Relaxed crystal structures

SiS (Cmc21), relaxed in optB86b-vdW:
{"group": "Cmc2_1", "cell": {"a": 3.327, "b": 13.475, "c": 3.946}, "sites": [["Si", "4a", 0, 0.0488, 0], ["S", "4a", 0, 0.3485, 0.4623]]}

GeS (Cmcm), relaxed in optB86b-vdW:
{"group": "Cmcm", "cell": {"a": 3.452, "b": 13.344, "c": 4.199}, "sites": [["Ge", "4c", 0, 0.0513, 0.25], ["S", "4c", 0, 0.6607, 0.25]]}
